Relaxed point defects in AsSbAl2 (I-42d)

Each is one defect in a periodic cell, named by the atoms that it adds and removes. Nearby atoms may have rearranged, and its site needn't be the most stable one. Unless it was free, the lattice is the bulk crystal's, which may come from another functional.

One As vacancy (Al24As11Sb12, charge -3), relaxed in r2SCAN+rVV10:
47
Lattice="2.958 -8.874 -5.8886 2.958 8.874 -5.8886 8.874 -2.958 5.8886" pbc="T T T"
As 5.838 -2.807 -8.932
Al 4.468 -4.284 -7.427
Al 7.409 -1.657 -7.406
Al 4.423 1.679 -7.383
Sb 5.835 -5.991 -5.85
As 2.966 -3 -5.887
As 8.876 -2.967 -5.878
Sb 11.969 -0.171 -5.921
Sb 5.916 -0.001 -5.919
Al 4.019 -7.897 -4.717
Al 13.616 -3.875 -4.691
Al 7.543 -4.502 -4.441
Al 4.287 -1.488 -4.434
Al 10.195 -1.44 -4.396
Al 7.515 1.509 -4.424
Al 4.255 4.558 -4.431
Sb 5.926 -8.873 -2.985
As 3.012 -6.028 -3.026
Sb 5.929 -2.978 -2.951
As 2.986 0.003 -2.973
Sb 5.888 3.019 -2.959
As 8.889 -5.959 -2.926
Sb 11.79 -2.946 -2.915
As 8.857 0.061 -2.933
Al 7.442 -7.338 -1.455
Al 4.351 -4.598 -1.513
Al 7.397 -1.313 -1.468
Al 4.429 1.352 -1.479
Al 10.349 1.427 -1.456
Al 7.439 4.572 -1.45
Al 10.356 -4.606 -1.447
Al 1.223 -0.781 -1.326
Sb 2.845 -2.803 -0.098
As 5.909 -5.931 -0.034
Sb 8.871 -2.954 0.019
As 5.919 0.001 0.012
As 11.828 0.056 -0.003
Sb 8.931 3.021 0.13
Al 10.493 -7.444 1.513
Al 7.221 -4.478 1.488
Al 4.602 -1.536 1.487
Al 10.528 -1.434 1.494
Al 7.307 1.411 1.532
Sb 8.947 -5.834 2.992
As 5.966 -2.98 2.97
Sb 8.832 -0.16 3.098
Al 7.764 -2.343 4.762

One As vacancy (Al24As11Sb12, charge +1), relaxed in r2SCAN+rVV10:
47
Lattice="2.958 -8.874 -5.8886 2.958 8.874 -5.8886 8.874 -2.958 5.8886" pbc="T T T"
As 5.93 -2.915 -8.866
As 5.878 2.938 -8.853
Sb 8.848 -0.041 -8.844
Al 4.421 -4.24 -7.394
Al 7.382 -1.651 -7.327
Al 4.431 1.634 -7.339
Sb 5.839 -5.954 -5.917
As 8.852 -2.998 -5.879
Sb 5.899 -0.005 -5.863
Sb 11.857 -0.049 -5.884
As 8.866 2.944 -5.893
As 2.97 2.967 -5.884
Al 13.569 -4.305 -4.471
Al 4.189 -7.481 -4.447
Al 7.506 -4.469 -4.412
Al 4.253 -1.491 -4.399
Al 10.173 -1.496 -4.414
Al 7.546 1.475 -4.41
Al 4.29 4.442 -4.406
As 8.868 -5.928 -2.96
Sb 11.853 -2.938 -2.965
Sb 5.904 -2.959 -2.944
As 2.942 0.016 -2.921
As 8.876 0.003 -2.95
Sb 5.92 2.958 -2.937
Sb 11.814 2.964 -2.939
As 8.914 5.891 -2.902
Al 7.389 -7.25 -1.504
Al 4.431 -4.607 -1.504
Al 10.36 -4.602 -1.504
Al 1.437 -1.294 -1.465
Al 7.399 -1.319 -1.482
Al 4.442 1.326 -1.462
Al 10.358 1.308 -1.47
Al 7.396 4.577 -1.455
Al 10.457 -10.594 -1.408
As 11.82 -5.907 -0.012
Sb 8.889 -2.954 -0.034
Sb 2.949 -2.919 0.026
As 5.945 0.018 0
Sb 8.946 2.993 0.014
Al 7.245 -4.434 1.445
Al 10.509 -7.387 1.46
Al 4.647 -1.464 1.495
Al 10.525 -1.482 1.454
Al 7.265 1.48 1.498
Sb 8.903 -0.036 2.962

One As vacancy (Al24As11Sb12, charge -1), relaxed in r2SCAN+rVV10:
47
Lattice="2.958 -8.874 -5.8886 2.958 8.874 -5.8886 8.874 -2.958 5.8886" pbc="T T T"
As 5.931 -2.94 -8.75
Sb 8.897 -0.068 -8.776
As 5.899 2.92 -8.808
Al 4.439 -4.336 -7.343
Al 7.444 -1.697 -7.27
Al 4.416 1.678 -7.299
Sb 5.912 -0.009 -5.865
As 8.844 2.92 -5.947
As 2.986 3.051 -5.867
Sb 5.682 -6.153 -5.801
As 8.857 -3.064 -5.797
Al 7.429 -4.58 -4.399
Al 4.242 -1.5 -4.427
Al 10.229 -1.513 -4.392
Al 7.539 1.488 -4.398
Al 4.317 4.553 -4.395
Al 3.913 -7.841 -4.289
Al 13.86 -4.014 -4.276
As 2.927 0.014 -2.993
As 8.871 -5.959 -2.936
Sb 5.892 -2.964 -2.945
Sb 11.834 -2.947 -2.86
As 8.912 0.036 -2.945
Sb 5.921 3.006 -2.92
Al 1.065 -0.968 -1.615
Al 7.467 -7.357 -1.452
Al 10.34 -4.615 -1.462
Al 4.35 -4.543 -1.468
Al 7.407 -1.302 -1.506
Al 4.381 1.346 -1.489
Al 10.373 1.408 -1.458
Al 7.456 4.616 -1.445
Sb 9.053 -9.141 -0.087
Sb 2.781 -2.723 -0.108
As 11.813 -5.966 -0.006
Sb 8.867 -2.945 -0.017
As 5.965 0.086 -0.044
Sb 9.122 3.201 0.083
Al 10.503 -7.497 1.439
Al 7.198 -4.478 1.406
Al 4.603 -1.433 1.408
Al 10.541 -1.425 1.422
Al 7.347 1.592 1.424
Sb 8.873 -5.944 2.841
As 5.915 -2.964 2.861
Sb 8.88 0.009 2.889
Al 7.78 -2.021 4.272

One As vacancy (Al24As11Sb12, charge -2, atomic moments summing to 0.4 μB), relaxed in r2SCAN+rVV10:
47
Lattice="2.958 -8.874 -5.8886 2.958 8.874 -5.8886 8.874 -2.958 5.8886" pbc="T T T"
As 5.87 -2.841 -8.872
Sb 8.888 -0.025 -8.823
As 5.932 2.896 -8.845
Al 4.456 -4.298 -7.409
Al 7.42 -1.677 -7.35
Al 4.408 1.678 -7.34
Sb 11.992 -0.219 -5.94
Sb 5.913 -0.003 -5.904
As 8.857 2.934 -5.927
As 2.96 3.029 -5.876
Sb 5.76 -6.056 -5.838
As 8.864 -3.01 -5.845
Al 3.96 -7.814 -4.477
Al 13.752 -3.888 -4.547
Al 7.493 -4.54 -4.426
Al 4.271 -1.497 -4.44
Al 10.204 -1.471 -4.396
Al 7.517 1.501 -4.411
Al 4.272 4.554 -4.408
Sb 5.911 -2.975 -2.953
As 2.96 -0.001 -2.99
As 8.884 -5.962 -2.934
Sb 11.814 -2.943 -2.904
As 8.875 0.05 -2.94
Sb 5.894 3.01 -2.935
Al 7.458 -7.344 -1.452
Al 4.359 -4.565 -1.482
Al 10.355 -4.61 -1.464
Al 7.399 -1.312 -1.488
Al 1.155 -0.92 -1.493
Al 4.4 1.338 -1.481
Al 10.351 1.413 -1.456
Al 7.446 4.587 -1.447
Sb 2.82 -2.772 -0.086
As 11.83 -5.964 -0.009
Sb 8.872 -2.952 -0.003
As 5.94 0.034 -0.013
Sb 9.02 3.102 0.112
Al 10.504 -7.467 1.472
Al 7.212 -4.474 1.451
Al 4.611 -1.486 1.464
Al 10.526 -1.432 1.465
Al 7.331 1.48 1.487
Sb 8.909 -5.9 2.912
As 5.957 -2.973 2.938
Sb 8.843 -0.106 3.024
Al 7.804 -2.216 4.58

One As vacancy (Al24As11Sb12, charge -4, atomic moments summing to 0.4 μB), relaxed in r2SCAN+rVV10:
47
Lattice="2.958 -8.874 -5.8886 2.958 8.874 -5.8886 8.874 -2.958 5.8886" pbc="T T T"
As 5.857 -2.854 -8.916
Al 4.493 -4.291 -7.408
Al 7.416 -1.655 -7.423
Al 4.421 1.668 -7.409
As 2.971 -2.987 -5.886
As 8.893 -2.954 -5.893
Sb 5.911 -0.006 -5.92
Sb 5.839 -5.993 -5.832
Al 3.919 -7.896 -4.835
Al 13.775 -3.936 -4.802
Al 7.55 -4.485 -4.46
Al 4.263 -1.464 -4.408
Al 10.231 -1.446 -4.409
Al 7.527 1.491 -4.426
Al 4.271 4.515 -4.42
Sb 5.875 -8.842 -3.027
As 3.005 -6.022 -3.04
Sb 5.92 -2.981 -2.953
Sb 11.861 -2.984 -2.993
As 8.88 -5.939 -2.932
As 2.925 -0.037 -2.908
As 8.863 0.027 -2.935
Sb 5.905 2.985 -2.942
Al 7.4 -7.318 -1.472
Al 4.339 -4.61 -1.507
Al 10.386 -4.587 -1.481
Al 7.392 -1.327 -1.459
Al 4.407 1.331 -1.469
Al 10.343 1.404 -1.454
Al 7.463 4.586 -1.467
Al 1.126 -0.845 -1.158
Sb 2.869 -2.854 -0.085
Sb 8.97 -8.967 -0.05
As 5.901 -5.917 -0.026
Sb 8.885 -2.965 0.017
As 5.909 -0.01 0.019
As 11.823 0.021 0.003
Sb 8.937 3.023 0.112
Al 10.478 -7.42 1.519
Al 7.215 -4.461 1.511
Al 4.583 -1.545 1.506
Al 10.521 -1.451 1.528
Al 7.299 1.436 1.51
Sb 8.935 -5.827 3.019
As 5.997 -2.929 2.995
Sb 8.828 -0.111 3.081
Al 7.821 -2.179 4.838

One Sb vacancy (Al24As12Sb11, charge +3), relaxed in r2SCAN+rVV10:
47
Lattice="2.958 -8.874 -5.8886 2.958 8.874 -5.8886 8.874 -2.958 5.8886" pbc="T T T"
As 5.902 -2.988 -8.849
Al 7.686 -1.927 -7.619
Al 4.159 1.92 -7.648
Al 4.462 -4.335 -7.365
Sb 5.913 -5.948 -5.891
As 8.886 -2.994 -5.834
As 2.951 2.945 -5.849
Al 4.245 -7.411 -4.453
Al 13.506 -4.439 -4.458
Al 4.307 4.451 -4.458
Al 7.534 -4.499 -4.42
Al 10.24 -1.47 -4.437
Al 3.984 -1.773 -4.162
Al 7.86 1.773 -4.149
As 2.991 -5.886 -2.968
Sb 5.965 -2.945 -2.957
As 2.947 0.026 -2.951
Sb 5.892 -8.815 -2.924
As 8.874 -5.925 -2.948
Sb 11.848 -3.022 -2.947
As 8.898 -0.042 -2.936
Sb 5.872 2.937 -2.942
As 8.852 5.918 -2.945
Al 10.351 -10.517 -1.499
Al 7.438 -7.242 -1.458
Al 10.296 -4.583 -1.47
Al 4.414 -4.546 -1.456
Al 1.455 -1.311 -1.476
Al 10.366 1.336 -1.463
Al 7.419 4.575 -1.469
Al 7.368 -1.285 -1.437
Al 4.443 1.283 -1.437
As 5.932 -5.89 -0.058
As 11.828 -5.926 -0.082
Sb 8.894 -8.884 -0.019
Sb 8.848 -2.95 -0.017
Sb 2.953 -2.918 -0.005
As 5.909 0.006 0.033
Sb 8.878 2.946 0.013
Al 10.499 -7.38 1.44
Al 7.229 -4.407 1.476
Al 4.586 -1.47 1.49
Al 10.464 -1.501 1.461
Al 7.244 1.477 1.488
Sb 8.872 -5.909 2.926
Sb 8.876 -0.006 2.937
As 8.86 -2.953 5.861

One Sb vacancy (Al24As12Sb11, charge -3), loosely relaxed in r2SCAN+rVV10:
47
Lattice="2.958 -8.874 -5.8886 2.958 8.874 -5.8886 8.874 -2.958 5.8886" pbc="T T T"
As 5.908 -2.953 -8.898
As 5.859 2.83 -8.722
Al 4.399 -4.213 -7.397
Al 7.257 -1.509 -7.371
Al 5.736 0.052 -6.053
Sb 5.905 -5.878 -5.953
As 3.031 2.852 -5.996
As 8.864 -2.863 -5.898
As 14.748 -2.931 -5.871
Sb 11.792 0.013 -5.844
Al 7.396 1.478 -4.656
Al 4.17 -1.299 -4.61
Al 7.512 -4.354 -4.47
Al 4.164 4.394 -4.503
Al 4.254 -7.297 -4.41
Al 13.373 -4.383 -4.358
Al 10.269 -1.536 -4.282
Sb 5.852 -2.813 -3.078
Sb 5.909 -8.865 -3.005
As 8.812 -5.87 -2.98
As 2.852 0.048 -2.967
As 8.846 0.072 -3.036
Sb 11.824 2.938 -2.96
Sb 5.904 3.005 -3.022
Sb 12.04 -2.833 -2.68
Al 4.407 -4.555 -1.633
Al 10.372 -4.55 -1.559
Al 7.398 -1.274 -1.562
Al 4.411 1.36 -1.558
Al 10.31 -10.481 -1.457
Al 7.361 -7.224 -1.486
Al 1.426 -1.291 -1.47
Al 7.335 4.632 -1.493
Al 10.369 1.269 -1.442
As 5.9 -5.828 -0.074
As 5.894 0.025 -0.068
As 11.733 -5.942 -0.01
Sb 2.93 -2.968 -0.042
Sb 8.867 -2.915 -0.047
Sb 8.853 2.994 -0.047
Al 7.25 -4.424 1.432
Al 4.579 -1.469 1.417
Al 10.491 -1.35 1.415
Al 7.187 1.535 1.427
Al 10.574 -7.486 1.545
As 5.905 -2.947 2.914
Sb 8.798 0.044 2.932

One Sb vacancy (Al24As12Sb11, charge +1), relaxed in r2SCAN+rVV10:
47
Lattice="2.958 -8.874 -5.8886 2.958 8.874 -5.8886 8.874 -2.958 5.8886" pbc="T T T"
As 5.923 -2.903 -8.771
Sb 8.836 0.014 -8.784
As 5.924 2.898 -8.786
Al 4.438 -4.289 -7.37
Al 4.481 1.576 -7.258
Al 7.357 -1.564 -7.249
Sb 5.917 -5.919 -5.895
As 2.993 -2.946 -5.898
As 8.869 -2.943 -5.853
As 2.96 2.953 -5.869
Al 4.375 -1.41 -4.538
Al 7.481 1.442 -4.515
Al 4.282 -7.403 -4.426
Al 7.558 -4.454 -4.411
Al 13.495 -4.435 -4.435
Al 10.243 -1.475 -4.392
Al 4.272 4.476 -4.402
Sb 5.931 -2.913 -3.002
As 3.013 0.009 -3.023
As 8.82 -0.026 -2.996
Sb 5.88 2.92 -2.984
As 8.879 -5.927 -2.949
Sb 11.882 -2.983 -2.896
As 8.867 5.912 -2.945
Al 10.358 -10.518 -1.473
Al 7.411 -7.238 -1.474
Al 4.421 -4.557 -1.514
Al 10.344 -4.611 -1.47
Al 1.511 -1.321 -1.529
Al 7.373 -1.321 -1.458
Al 4.426 1.307 -1.468
Al 10.338 1.313 -1.528
Al 7.386 4.581 -1.508
As 5.877 -5.93 -0.055
Sb 8.9 -8.864 0.002
Sb 8.85 -2.98 -0.009
Sb 2.947 -2.946 -0.014
As 0.029 -0.009 -0.036
As 5.885 -0.011 0.02
Sb 8.873 2.948 -0.003
Al 10.534 -7.402 1.508
Al 7.203 -4.46 1.471
Al 4.56 -1.493 1.501
Al 10.485 -1.485 1.467
Al 7.233 1.466 1.467
Sb 8.873 -5.919 2.925
Sb 8.87 -0.004 2.941

One Sb vacancy (Al24As12Sb11, charge -1), relaxed in r2SCAN+rVV10:
47
Lattice="2.958 -8.874 -5.8886 2.958 8.874 -5.8886 8.874 -2.958 5.8886" pbc="T T T"
As 5.923 -0.001 -11.764
As 6.049 -2.761 -8.597
As 5.841 2.732 -8.609
Al 4.447 -4.204 -7.352
Al 7.516 -1.173 -6.915
Al 4.39 1.166 -6.808
Sb 5.898 -5.906 -5.904
As 8.927 -2.979 -5.915
Sb 11.825 0.008 -5.864
Sb 5.905 5.905 -5.902
As 2.96 2.983 -5.792
Al 4.233 -1.035 -4.856
Al 7.565 1.051 -4.939
Al 4.273 -7.389 -4.364
Al 7.507 -4.365 -4.449
Al 10.251 -1.547 -4.371
Al 13.533 -4.458 -4.347
Al 4.301 4.492 -4.284
Sb 5.8 -2.748 -3.192
Sb 5.996 2.745 -3.159
Sb 5.97 -8.857 -2.951
As 8.85 -5.873 -3.009
As 2.907 0.026 -2.989
As 8.862 -0.025 -3.016
Sb 11.882 -3.007 -2.868
Sb 11.837 2.929 -2.947
Al 4.417 -4.541 -1.605
Al 7.352 -1.331 -1.551
Al 7.398 4.486 -1.586
Al 7.434 -7.194 -1.515
Al 10.332 -4.651 -1.478
Al 1.475 -1.318 -1.484
Al 4.416 1.33 -1.529
Al 10.358 1.273 -1.494
Al 10.337 -10.514 -1.444
As 5.901 -5.893 -0.108
As 11.806 -5.929 0.047
Sb 8.846 -2.956 -0.045
As 5.897 -0.001 -0.034
Sb 8.916 2.95 0.009
Al 7.238 -4.482 1.431
Al 7.211 1.495 1.436
Al 4.602 -1.505 1.454
Al 10.421 -1.425 1.505
Al 10.547 -7.508 1.594
As 5.939 -2.985 2.919
Sb 8.819 0.058 2.98

One Sb vacancy (Al24As12Sb11, charge -2, atomic moments summing to 0.4 μB), relaxed in r2SCAN+rVV10:
47
Lattice="2.958 -8.874 -5.8886 2.958 8.874 -5.8886 8.874 -2.958 5.8886" pbc="T T T"
As 5.931 -0.004 -11.761
Sb 8.867 -0.021 -8.782
As 6.022 -2.798 -8.629
As 5.864 2.783 -8.64
Al 4.438 -4.229 -7.361
Al 7.365 -1.252 -6.859
Al 4.641 1.195 -6.634
Sb 5.908 -5.92 -5.906
As 8.943 -2.972 -5.879
Sb 11.827 0.001 -5.856
Sb 5.905 5.901 -5.903
As 2.968 2.965 -5.83
Al 7.307 1.135 -5.088
Al 4.346 -1.093 -4.908
Al 4.281 -7.379 -4.353
Al 7.531 -4.386 -4.442
Al 13.51 -4.435 -4.33
Al 10.258 -1.534 -4.319
Al 4.263 4.482 -4.309
Sb 5.826 -2.77 -3.179
As 8.781 0.033 -3.1
Sb 5.973 2.797 -3.126
As 8.864 -5.894 -2.99
As 2.949 -0.015 -3.024
Sb 11.833 2.934 -2.961
Sb 11.967 -2.931 -2.768
Al 4.442 -4.528 -1.615
Al 7.368 -1.309 -1.571
Al 7.382 4.504 -1.552
Al 7.413 -7.214 -1.501
Al 10.366 -4.629 -1.488
Al 1.488 -1.316 -1.495
Al 4.414 1.324 -1.543
Al 10.333 1.257 -1.53
Al 10.338 -10.52 -1.44
As 5.889 -5.888 -0.106
Sb 8.847 -2.952 -0.055
As 11.813 -5.939 0.035
As 5.888 -0.008 -0.031
Sb 8.921 2.951 0.007
Al 7.227 -4.476 1.42
Al 7.218 1.484 1.432
Al 4.573 -1.492 1.476
Al 10.46 -1.447 1.486
Al 10.563 -7.491 1.57
As 5.929 -2.985 2.925
Sb 8.83 0.026 2.964

One Sb vacancy (Al24As12Sb11, charge -4, atomic moments summing to 0.3 μB), loosely relaxed in r2SCAN+rVV10:
47
Lattice="2.958 -8.874 -5.8886 2.958 8.874 -5.8886 8.874 -2.958 5.8886" pbc="T T T"
As 5.925 -2.933 -8.867
Sb 8.843 -0.016 -8.846
As 5.84 2.842 -8.734
Al 4.407 -4.211 -7.396
Al 7.181 -1.452 -7.234
Al 5.587 0.279 -6.276
As 3.014 2.875 -5.981
Sb 5.906 -5.889 -5.94
As 8.851 -2.88 -5.913
As 14.758 -2.939 -5.871
Sb 5.89 5.896 -5.922
Sb 11.791 0.015 -5.834
Al 4.323 -1.243 -4.687
Al 7.342 1.349 -4.723
Al 7.523 -4.36 -4.459
Al 4.164 4.392 -4.473
Al 4.256 -7.309 -4.386
Al 13.379 -4.379 -4.338
Al 10.243 -1.555 -4.287
Sb 5.848 -2.836 -3.061
As 8.827 -5.879 -2.975
As 2.899 0.023 -2.99
As 8.842 0.071 -3.026
Sb 11.827 2.934 -2.954
Sb 5.929 2.965 -3.046
Sb 12.038 -2.79 -2.698
Al 4.414 -4.583 -1.615
Al 10.397 -4.534 -1.569
Al 7.405 -1.287 -1.561
Al 4.414 1.361 -1.562
Al 7.363 -7.229 -1.485
Al 1.45 -1.289 -1.483
Al 7.315 4.613 -1.497
Al 10.303 -10.487 -1.445
Al 10.354 1.27 -1.428
As 5.887 -5.872 -0.052
As 5.892 0.018 -0.06
As 11.772 -5.9 -0.02
Sb 8.87 -2.929 -0.038
Sb 8.854 3.006 -0.032
Al 7.242 -4.447 1.432
Al 4.565 -1.464 1.439
Al 10.508 -1.369 1.422
Al 7.196 1.523 1.431
Al 10.601 -7.453 1.519
As 5.902 -2.958 2.919
Sb 8.808 0.026 2.94

One Al vacancy (Al23As12Sb12, charge -3), relaxed in r2SCAN+rVV10:
47
Lattice="2.958 -8.874 -5.8886 2.958 8.874 -5.8886 8.874 -2.958 5.8886" pbc="T T T"
As 5.917 -2.926 -8.837
Al 7.497 -1.566 -7.452
Al 4.49 1.738 -7.409
Al 4.547 -4.326 -7.295
As 2.969 -2.981 -5.888
As 8.881 -2.948 -5.899
Sb 5.916 0.001 -5.933
As 3.072 -8.756 -5.813
Sb 5.754 -6.055 -5.703
Al 7.51 -4.496 -4.52
Al 13.549 -4.366 -4.5
Al 4.283 -1.469 -4.42
Al 10.233 -1.48 -4.435
Al 7.549 1.484 -4.447
Al 4.279 4.471 -4.418
Sb 5.778 -8.729 -3.138
As 3.061 -6.026 -3.03
As 8.854 -5.919 -2.951
Sb 5.913 -2.993 -2.961
As 8.876 -0.003 -2.957
Sb 11.872 -2.954 -2.945
As 2.955 -0.003 -2.921
Sb 5.905 2.944 -2.945
Al 7.348 -7.343 -1.544
Al 4.333 -4.63 -1.516
Al 10.376 -4.614 -1.491
Al 7.371 -1.326 -1.486
Al 10.353 1.339 -1.474
Al 7.403 4.6 -1.484
Al 10.4 -10.61 -1.42
Al 1.388 -1.283 -1.429
Al 4.365 1.402 -1.39
As 5.91 -5.927 -0.057
Sb 8.915 -8.87 -0.018
Sb 8.879 -2.964 -0.012
Sb 2.965 -2.921 -0.003
As 5.894 -0.012 -0.002
As 11.818 -0.002 0.011
Sb 8.869 2.963 0.023
Al 7.221 -4.469 1.448
Al 10.58 -7.468 1.54
Al 10.499 -1.472 1.505
Al 7.228 1.459 1.485
Al 4.539 -1.429 1.562
Sb 8.89 -5.928 2.906
As 5.927 -2.968 2.916
Sb 8.868 0.004 2.993

One Al vacancy (Al23As12Sb12, charge -2, atomic moments summing to 0.5 μB), relaxed in r2SCAN+rVV10:
47
Lattice="2.958 -8.874 -5.8886 2.958 8.874 -5.8886 8.874 -2.958 5.8886" pbc="T T T"
As 5.878 -2.971 -8.813
Al 7.395 -1.535 -7.473
Al 4.461 1.749 -7.404
Al 4.505 -4.382 -7.251
As 8.857 -2.899 -5.952
As 2.971 -3.001 -5.868
Sb 5.885 0.023 -5.922
As 3.077 -8.774 -5.787
Sb 5.826 -6.128 -5.66
Al 7.529 -4.463 -4.514
Al 13.522 -4.385 -4.492
Al 4.284 -1.485 -4.408
Al 10.215 -1.476 -4.442
Al 7.546 1.481 -4.441
Al 4.268 4.468 -4.417
Sb 5.875 -8.703 -3.118
As 3.059 -6.053 -3.024
As 8.893 -5.883 -2.96
Sb 5.917 -2.999 -2.952
Sb 11.867 -2.945 -2.954
As 8.876 -0.002 -2.962
Sb 5.9 2.953 -2.955
As 2.957 -0.014 -2.924
Al 7.389 -7.233 -1.516
Al 4.326 -4.633 -1.52
Al 10.403 -4.604 -1.478
Al 7.404 -1.347 -1.495
Al 10.341 1.345 -1.477
Al 7.382 4.611 -1.496
Al 10.401 -10.62 -1.407
Al 1.38 -1.283 -1.439
Al 4.403 1.36 -1.416
Sb 8.897 -8.88 -0.036
As 5.894 -5.904 -0.04
Sb 8.894 -2.974 -0.002
Sb 2.944 -2.927 -0.018
As 5.945 -0.013 -0.022
As 11.803 0.012 0.011
Sb 8.851 2.974 0.01
Al 10.567 -7.483 1.537
Al 7.219 -4.453 1.455
Al 10.511 -1.476 1.504
Al 4.574 -1.441 1.468
Al 7.247 1.464 1.489
Sb 8.881 -5.93 2.906
As 5.91 -2.947 2.924
Sb 8.868 -0.022 3

One interstitial As atom (Al24As13Sb12, charge +3), relaxed in r2SCAN+rVV10:
49
Lattice="2.958 -8.874 -5.8886 2.958 8.874 -5.8886 8.874 -2.958 5.8886" pbc="T T T"
As 5.954 -2.936 -8.839
As 5.901 2.968 -8.826
Al 4.502 -4.218 -7.371
Al 7.429 -1.614 -7.379
Al 4.44 1.602 -7.399
Sb 5.89 -5.934 -5.898
As 8.866 -2.959 -5.9
Sb 5.932 0.004 -5.907
Sb 5.922 5.895 -5.872
Al 7.515 -4.407 -4.454
Al 4.293 -1.482 -4.463
Al 10.239 -1.511 -4.473
Al 4.252 -7.388 -4.407
Al 13.533 -4.427 -4.4
Al 7.556 1.484 -4.439
Al 4.279 4.451 -4.395
Al 10.076 -7.241 -4.312
Sb 5.925 -8.848 -2.976
Sb 5.848 -3.005 -2.981
Sb 11.851 -2.967 -2.991
As 8.934 0.002 -2.984
Sb 5.901 2.92 -2.979
As 8.789 -5.806 -2.875
As 3.037 -0.08 -2.864
As 8.834 5.866 -2.924
Al 7.346 -1.382 -1.601
Al 10.461 1.403 -1.601
Al 7.365 -7.236 -1.466
Al 10.412 -4.572 -1.502
Al 4.468 1.346 -1.459
Al 7.303 4.576 -1.508
Al 10.275 -10.602 -1.444
Al 4.411 -4.618 -1.449
Al 1.499 -1.337 -1.42
Sb 8.896 -8.844 -0.032
As 5.913 -5.917 -0.005
As 11.839 -5.918 -0.034
Sb 8.871 -2.983 0.032
As 11.802 -0.038 0.034
Sb 8.88 2.992 0.006
As 5.954 0.01 0.058
As 8.875 0.015 0.141
Al 10.55 -7.406 1.443
Al 7.177 -4.455 1.493
Al 4.585 -1.514 1.51
Al 10.604 -1.607 1.594
Sb 8.96 -5.845 2.868
Sb 8.823 0.014 2.998
As 8.881 -2.955 5.87

One interstitial As atom (Al24As13Sb12, charge -1), relaxed in r2SCAN+rVV10:
49
Lattice="2.958 -8.874 -5.8886 2.958 8.874 -5.8886 8.874 -2.958 5.8886" pbc="T T T"
As 5.89 -2.983 -8.771
As 5.958 2.96 -8.782
Al 7.428 -1.642 -7.372
Al 4.45 1.639 -7.355
Al 4.444 -4.319 -7.32
Sb 5.88 -5.989 -5.87
As 8.873 -2.969 -5.874
Sb 5.953 -0.007 -5.908
As 2.981 2.981 -5.902
As 8.871 2.966 -5.856
As 13.846 -2.103 -5.504
As 3.876 8.032 -5.509
Al 4.322 -1.509 -4.478
Al 4.203 -7.461 -4.431
Al 7.541 -4.467 -4.438
Al 13.528 -4.393 -4.426
Al 10.226 -1.515 -4.387
Al 7.555 1.467 -4.397
Al 4.28 4.476 -4.405
As 3.023 0.01 -3.055
As 8.88 -5.908 -2.951
Sb 5.925 -2.979 -2.959
Sb 5.936 -8.805 -2.88
As 8.884 -0.015 -2.935
Sb 5.917 2.968 -2.944
Sb 11.811 -3.022 -2.844
Al 10.153 -10.315 -1.738
Al 1.635 -1.508 -1.747
Al 7.364 -7.151 -1.456
Al 4.495 -4.642 -1.462
Al 7.384 -1.324 -1.483
Al 4.428 1.323 -1.491
Al 10.357 1.328 -1.47
Al 7.388 4.628 -1.477
Al 10.316 -4.619 -1.404
Sb 3.03 -3.046 -0.052
Sb 8.764 -8.789 -0.027
As 11.814 -5.97 0.018
Sb 8.838 -2.955 0.019
As 5.919 0.025 -0.025
Sb 8.916 3.03 -0.041
Al 10.525 -1.47 1.418
Al 4.511 -1.409 1.421
Al 7.26 1.548 1.411
Al 10.516 -7.485 1.47
Al 7.197 -4.406 1.479
Sb 8.837 -5.973 2.849
As 5.804 -2.934 2.85
Sb 8.905 0.054 2.849

One interstitial As atom (Al24As13Sb12, charge -3), loosely relaxed in r2SCAN+rVV10:
49
Lattice="2.958 -8.874 -5.8886 2.958 8.874 -5.8886 8.874 -2.958 5.8886" pbc="T T T"
As 6.068 -2.878 -8.67
Al 4.67 1.388 -7.648
Al 4.416 -4.323 -7.488
Al 7.452 -1.545 -7.225
As 3.211 2.623 -6.298
Sb 5.933 -5.945 -5.954
As 2.972 -2.975 -5.909
Sb 5.82 5.882 -5.882
As 8.823 -2.879 -5.771
Sb 5.978 0.038 -5.819
Sb 11.752 -0.031 -5.776
Al 3.911 4.339 -4.58
Al 4.319 -7.478 -4.518
Al 13.376 -4.886 -4.529
Al 7.541 -4.486 -4.396
Al 4.256 -1.442 -4.426
Al 7.576 1.548 -4.338
Al 10.184 -1.493 -4.245
As 3.082 -5.937 -3.069
Sb 11.904 -3.157 -3.073
Sb 5.744 3.03 -3.12
As 8.966 -5.931 -2.966
As 2.929 0.087 -2.992
As 8.772 5.947 -2.997
Sb 5.947 -8.852 -2.932
Sb 5.895 -2.957 -2.931
Sb 11.803 2.915 -2.892
As 8.858 0.033 -2.844
Al 7.017 4.834 -1.693
Al 7.46 -7.226 -1.482
Al 4.414 -4.595 -1.451
Al 1.477 -1.29 -1.517
Al 4.497 1.33 -1.525
Al 10.358 -4.554 -1.439
Al 7.381 -1.329 -1.424
Al 10.356 1.282 -1.267
Al 10.149 -10.734 -1.231
Sb 8.51 3.207 -0.439
As 5.952 -5.903 -0.001
As 5.958 0.062 0.01
Sb 8.918 -2.893 0.077
As 11.768 5.717 0.087
As 10.226 1.374 1.225
Al 4.572 -1.434 1.392
Al 7.519 1.502 1.435
Al 10.516 -7.393 1.479
Al 7.251 -4.414 1.511
Al 10.548 -1.176 1.451
Sb 8.627 -0.242 3.25
